Relaxed point defects in Ta2W4Mo3 (P4/nmm)

Each is one defect in a periodic cell, named by the atoms that it adds and removes. Nearby atoms may have rearranged, and its site needn't be the most stable one. Unless it was free, the lattice is the bulk crystal's, which may come from another functional.

Cu in place of one Ta atom (CuMo48Ta31W64), relaxed in PBEsol:
144
Lattice="6.3289 6.3289 0 -6.3289 6.3289 0 0 0 28.611" pbc="T T T"
W 0.793 0.792 0.774
W -2.372 3.956 0.774
W 0.793 3.956 0.774
W 3.957 3.956 0.774
W -2.372 7.121 0.774
W 0.793 7.121 0.774
W 3.958 7.121 0.774
W 0.793 10.286 0.774
Ta -0.79 2.375 2.427
Ta 2.376 2.375 2.427
Ta -3.953 5.538 2.427
Ta -0.789 5.539 2.427
Ta 2.375 5.539 2.427
Ta 5.539 5.538 2.428
Ta -0.789 8.703 2.427
Ta 2.375 8.703 2.427
Mo -2.371 3.957 4.048
Mo 0.793 3.956 4.048
Mo 3.958 3.957 4.048
Mo -2.372 7.121 4.048
Mo 0.793 7.121 4.05
Mo 3.959 7.121 4.048
Mo 0.793 10.287 4.048
Mo 0.793 0.792 4.066
W -0.789 2.375 5.585
W 2.376 2.375 5.585
W -3.953 5.539 5.585
W -0.788 5.54 5.584
W 2.374 5.54 5.584
W 5.539 5.538 5.585
W -0.788 8.702 5.584
W 2.374 8.702 5.584
W 0.793 0.792 7.221
W -2.372 3.957 7.179
W 0.793 3.951 7.188
W 3.957 3.957 7.179
W -2.377 7.121 7.188
W 0.793 7.121 7.193
W 3.963 7.121 7.188
W 0.793 10.291 7.188
Mo -0.788 2.373 8.707
Mo 2.374 2.373 8.707
Mo -3.955 5.54 8.707
Mo -0.79 5.538 8.723
Mo 2.376 5.538 8.723
Mo 5.541 5.54 8.707
Mo -0.79 8.704 8.723
Mo 2.376 8.704 8.723
Cu 0.793 0.792 10.338
Ta 0.793 3.911 10.343
Ta -2.371 3.957 10.343
Ta 3.957 3.957 10.343
Ta -2.417 7.121 10.343
Ta 0.793 7.121 10.343
Ta 4.003 7.121 10.343
Ta 0.793 10.331 10.343
Mo -0.788 2.372 11.977
Mo 2.373 2.373 11.977
Mo -3.956 5.54 11.977
Mo -0.79 5.538 11.961
Mo 2.376 5.538 11.961
Mo 5.541 5.541 11.977
Mo -0.79 8.704 11.961
Mo 2.376 8.704 11.961
W 0.792 0.792 13.465
W -2.372 3.957 13.506
W 0.793 3.951 13.497
W 3.957 3.956 13.506
W -2.377 7.121 13.496
W 0.793 7.121 13.491
W 3.962 7.121 13.497
W 0.793 10.291 13.497
W -0.79 2.375 15.1
W 2.376 2.375 15.1
W -3.953 5.538 15.1
W -0.788 5.54 15.1
W 2.374 5.54 15.1
W 5.539 5.538 15.1
W -0.788 8.702 15.1
W 2.374 8.702 15.1
Mo 0.793 0.792 16.62
Mo -2.372 3.957 16.637
Mo 0.793 3.956 16.638
Mo 3.957 3.957 16.637
Mo -2.372 7.121 16.638
Mo 0.793 7.121 16.636
Mo 3.958 7.121 16.638
Mo 0.793 10.286 16.638
Ta -0.79 2.375 18.262
Ta 2.376 2.375 18.262
Ta -3.953 5.538 18.262
Ta -0.788 5.54 18.262
Ta 2.374 5.54 18.262
Ta 5.538 5.538 18.262
Ta -0.788 8.702 18.262
Ta 2.374 8.702 18.263
Mo 0.793 0.792 19.894
Mo -2.372 3.956 19.894
Mo 0.793 3.956 19.894
Mo 3.957 3.956 19.894
Mo -2.372 7.121 19.894
Mo 0.793 7.121 19.895
Mo 3.957 7.121 19.894
Mo 0.793 10.286 19.894
W -0.789 2.374 21.427
W 2.375 2.374 21.427
W -3.954 5.539 21.427
W -0.79 5.539 21.429
W 2.375 5.539 21.429
W 5.539 5.539 21.427
W -0.79 8.703 21.429
W 2.375 8.703 21.429
W 0.793 0.792 23.035
W -2.372 3.956 23.035
W 0.793 3.956 23.037
W 3.957 3.956 23.035
W -2.372 7.121 23.037
W 0.793 7.121 23.034
W 3.957 7.121 23.037
W 0.793 10.285 23.037
Mo -0.79 2.375 24.569
Mo 2.376 2.375 24.569
Mo -3.953 5.538 24.569
Mo -0.789 5.539 24.569
Mo 2.374 5.539 24.569
Mo 5.539 5.538 24.569
Mo -0.789 8.703 24.569
Mo 2.374 8.703 24.569
Ta 0.793 0.792 26.194
Ta -2.372 3.956 26.193
Ta 0.793 3.957 26.193
Ta 3.957 3.956 26.193
Ta -2.371 7.121 26.193
Ta 0.793 7.121 26.194
Ta 3.957 7.121 26.193
Ta 0.793 10.285 26.193
W -0.789 2.374 27.846
W 2.375 2.374 27.846
W -3.954 5.539 27.846
W -0.79 5.539 27.845
W 2.375 5.539 27.845
W 5.54 5.539 27.846
W -0.79 8.703 27.845
W 2.375 8.703 27.845

Cu in place of one W atom (CuMo48Ta32W63), relaxed in PBEsol:
144
Lattice="6.3289 6.3289 0 -6.3289 6.3289 0 0 0 28.611" pbc="T T T"
Cu 0.791 0.791 0.729
W 0.791 3.941 0.765
W -2.373 3.956 0.773
W 3.956 3.956 0.773
W -2.388 7.12 0.765
W 0.791 7.12 0.775
W 3.97 7.12 0.765
W 0.791 10.299 0.765
Ta -0.773 2.355 2.407
Ta 2.355 2.355 2.407
Ta -0.797 5.531 2.419
Ta 2.38 5.531 2.419
Ta -3.974 5.556 2.407
Ta 5.556 5.556 2.407
Ta -0.797 8.709 2.419
Ta 2.38 8.709 2.419
Mo 0.791 3.949 4.034
Mo -2.373 3.956 4.047
Mo 3.956 3.956 4.047
Mo -2.38 7.12 4.034
Mo 0.791 7.12 4.034
Mo 3.962 7.12 4.034
Mo 0.791 10.291 4.034
Mo 0.791 0.791 4.059
W -0.793 2.375 5.573
W 2.375 2.375 5.573
W -3.953 5.536 5.573
W -0.792 5.537 5.571
W 2.374 5.537 5.571
W 5.536 5.536 5.573
W -0.792 8.703 5.571
W 2.374 8.703 5.571
W 0.791 0.791 7.182
W -2.373 3.956 7.182
W 0.791 3.956 7.179
W 3.956 3.956 7.182
W -2.373 7.12 7.179
W 0.791 7.12 7.176
W 3.955 7.12 7.179
W 0.791 10.284 7.179
Mo -0.792 2.374 8.712
Mo 2.374 2.374 8.712
Mo -3.955 5.537 8.712
Mo -0.791 5.538 8.712
Mo 2.373 5.538 8.712
Mo 5.537 5.537 8.712
Mo -0.791 8.702 8.712
Mo 2.373 8.702 8.712
Ta 0.791 0.791 10.344
Ta -2.373 3.956 10.343
Ta 0.791 3.956 10.341
Ta 3.956 3.956 10.343
Ta -2.373 7.12 10.341
Ta 0.791 7.12 10.341
Ta 3.956 7.12 10.341
Ta 0.791 10.284 10.341
Mo -0.791 2.374 11.968
Mo 2.374 2.374 11.968
Mo -3.955 5.538 11.968
Mo -0.791 5.538 11.969
Mo 2.373 5.538 11.969
Mo 5.538 5.538 11.968
Mo -0.791 8.702 11.969
Mo 2.373 8.702 11.969
W 0.791 0.791 13.502
W -2.373 3.956 13.503
W 0.791 3.956 13.502
W 3.956 3.956 13.503
W -2.373 7.12 13.502
W 0.791 7.12 13.502
W 3.955 7.12 13.502
W 0.791 10.284 13.502
W -0.791 2.374 15.109
W 2.374 2.374 15.109
W -3.955 5.537 15.109
W -0.791 5.538 15.109
W 2.373 5.538 15.109
W 5.537 5.537 15.109
W -0.791 8.702 15.109
W 2.373 8.702 15.109
Mo 0.791 0.791 16.643
Mo -2.373 3.956 16.644
Mo 0.791 3.956 16.642
Mo 3.956 3.956 16.644
Mo -2.373 7.12 16.642
Mo 0.791 7.12 16.643
Mo 3.955 7.12 16.642
Mo 0.791 10.284 16.642
Ta -0.791 2.373 18.27
Ta 2.373 2.373 18.27
Ta -3.956 5.538 18.27
Ta -0.791 5.538 18.27
Ta 2.373 5.538 18.27
Ta 5.538 5.538 18.27
Ta -0.791 8.702 18.27
Ta 2.373 8.702 18.27
Mo 0.791 0.791 19.897
Mo -2.373 3.956 19.898
Mo 0.791 3.955 19.899
Mo 3.956 3.956 19.898
Mo -2.373 7.12 19.899
Mo 0.791 7.12 19.898
Mo 3.956 7.12 19.899
Mo 0.791 10.285 19.899
W -0.791 2.374 21.434
W 2.374 2.374 21.434
W -3.955 5.537 21.434
W -0.791 5.538 21.432
W 2.373 5.538 21.432
W 5.537 5.537 21.434
W -0.791 8.702 21.432
W 2.373 8.702 21.432
W 0.791 0.791 23.049
W -2.373 3.956 23.035
W 0.791 3.955 23.037
W 3.956 3.956 23.035
W -2.374 7.12 23.037
W 0.791 7.12 23.038
W 3.956 7.12 23.037
W 0.791 10.285 23.037
Mo -0.789 2.371 24.576
Mo 2.371 2.371 24.576
Mo -3.958 5.54 24.576
Mo -0.791 5.538 24.571
Mo 2.373 5.538 24.571
Mo 5.54 5.54 24.576
Mo -0.791 8.702 24.571
Mo 2.373 8.702 24.571
Ta 0.791 0.791 26.222
Ta 0.791 3.949 26.193
Ta -2.373 3.956 26.18
Ta 3.956 3.956 26.18
Ta -2.38 7.12 26.193
Ta 0.791 7.12 26.197
Ta 3.962 7.12 26.193
Ta 0.791 10.291 26.193
W -0.792 5.537 27.843
W 2.374 5.537 27.843
W -0.792 8.703 27.843
W 2.374 8.703 27.843
W -0.792 2.374 27.852
W 2.374 2.374 27.852
W -3.955 5.537 27.852
W 5.537 5.537 27.852

Cu in place of one Mo atom (CuMo47Ta32W64), relaxed in PBEsol:
144
Lattice="6.3289 6.3289 0 -6.3289 6.3289 0 0 0 28.611" pbc="T T T"
W 0.791 0.791 0.757
W 0.791 3.948 0.777
W -2.373 3.956 0.766
W 3.956 3.956 0.766
W -2.381 7.12 0.777
W 0.791 7.12 0.777
W 3.963 7.12 0.777
W 0.791 10.292 0.777
Ta -0.776 2.358 2.432
Ta 2.358 2.358 2.432
Ta -0.798 5.531 2.421
Ta 2.38 5.531 2.421
Ta -3.971 5.553 2.432
Ta 5.553 5.553 2.432
Ta -0.798 8.709 2.421
Ta 2.38 8.709 2.421
Mo -2.373 3.956 4.039
Mo 3.956 3.956 4.039
Mo 0.791 7.12 4.038
Cu 0.791 0.791 4.093
Mo 0.791 3.938 4.05
Mo -2.391 7.12 4.05
Mo 3.973 7.12 4.05
Mo 0.791 10.302 4.05
W -0.797 2.38 5.577
W 2.38 2.38 5.577
W -3.949 5.532 5.577
W -0.789 5.54 5.573
W 2.372 5.54 5.573
W 5.532 5.532 5.577
W -0.789 8.7 5.573
W 2.372 8.7 5.573
W 0.791 0.791 7.134
W -2.373 3.956 7.185
W 0.791 3.952 7.181
W 3.956 3.956 7.185
W -2.376 7.12 7.181
W 0.791 7.12 7.176
W 3.959 7.12 7.181
W 0.791 10.288 7.181
Mo -0.789 2.372 8.712
Mo 2.372 2.372 8.712
Mo -3.957 5.54 8.712
Mo -0.791 5.538 8.71
Mo 2.373 5.538 8.71
Mo 5.54 5.54 8.712
Mo -0.791 8.702 8.71
Mo 2.373 8.702 8.71
Ta 0.791 0.791 10.33
Ta -2.373 3.956 10.34
Ta 0.791 3.955 10.343
Ta 3.956 3.956 10.34
Ta -2.374 7.12 10.343
Ta 0.791 7.12 10.342
Ta 3.956 7.12 10.343
Ta 0.791 10.285 10.343
Mo -0.791 2.373 11.966
Mo 2.373 2.373 11.966
Mo -3.955 5.538 11.966
Mo -0.791 5.538 11.967
Mo 2.373 5.538 11.967
Mo 5.538 5.538 11.966
Mo -0.791 8.702 11.967
Mo 2.373 8.702 11.967
W 0.791 0.791 13.502
W -2.373 3.956 13.499
W 0.791 3.955 13.501
W 3.956 3.956 13.499
W -2.373 7.12 13.501
W 0.791 7.12 13.501
W 3.956 7.12 13.501
W 0.791 10.285 13.501
W -0.791 2.373 15.106
W 2.373 2.373 15.106
W -3.955 5.538 15.106
W -0.791 5.538 15.106
W 2.373 5.538 15.106
W 5.538 5.538 15.106
W -0.791 8.702 15.106
W 2.373 8.702 15.106
Mo 0.791 0.791 16.64
Mo -2.373 3.956 16.639
Mo 0.791 3.955 16.641
Mo 3.956 3.956 16.639
Mo -2.374 7.12 16.641
Mo 0.791 7.12 16.639
Mo 3.956 7.12 16.641
Mo 0.791 10.285 16.641
Ta -0.791 2.374 18.267
Ta 2.374 2.374 18.267
Ta -3.955 5.537 18.267
Ta -0.791 5.538 18.267
Ta 2.373 5.538 18.267
Ta 5.537 5.537 18.267
Ta -0.791 8.702 18.267
Ta 2.373 8.702 18.267
Mo 0.791 0.791 19.897
Mo -2.373 3.956 19.896
Mo 0.791 3.956 19.896
Mo 3.956 3.956 19.896
Mo -2.373 7.12 19.896
Mo 0.791 7.12 19.896
Mo 3.955 7.12 19.896
Mo 0.791 10.284 19.896
W -0.791 2.373 21.43
W 2.373 2.373 21.43
W -3.955 5.538 21.43
W -0.791 5.538 21.43
W 2.373 5.538 21.43
W 5.538 5.538 21.43
W -0.791 8.702 21.43
W 2.373 8.702 21.43
W 0.791 0.791 23.035
W -2.373 3.956 23.035
W 0.791 3.956 23.037
W 3.956 3.956 23.035
W -2.373 7.12 23.037
W 0.791 7.12 23.036
W 3.955 7.12 23.037
W 0.791 10.284 23.037
Mo -0.791 2.373 24.569
Mo 2.373 2.373 24.569
Mo -3.955 5.538 24.569
Mo -0.791 5.538 24.57
Mo 2.373 5.538 24.57
Mo 5.538 5.538 24.569
Mo -0.791 8.702 24.57
Mo 2.373 8.702 24.57
Ta 0.791 0.791 26.19
Ta -2.373 3.956 26.19
Ta 0.791 3.956 26.193
Ta 3.956 3.956 26.19
Ta -2.373 7.12 26.193
Ta 0.791 7.12 26.195
Ta 3.955 7.12 26.193
Ta 0.791 10.284 26.193
W -0.793 2.375 27.843
W 2.375 2.375 27.843
W -3.954 5.536 27.843
W -0.792 5.537 27.846
W 2.374 5.537 27.846
W 5.536 5.536 27.843
W -0.792 8.703 27.846
W 2.374 8.703 27.846
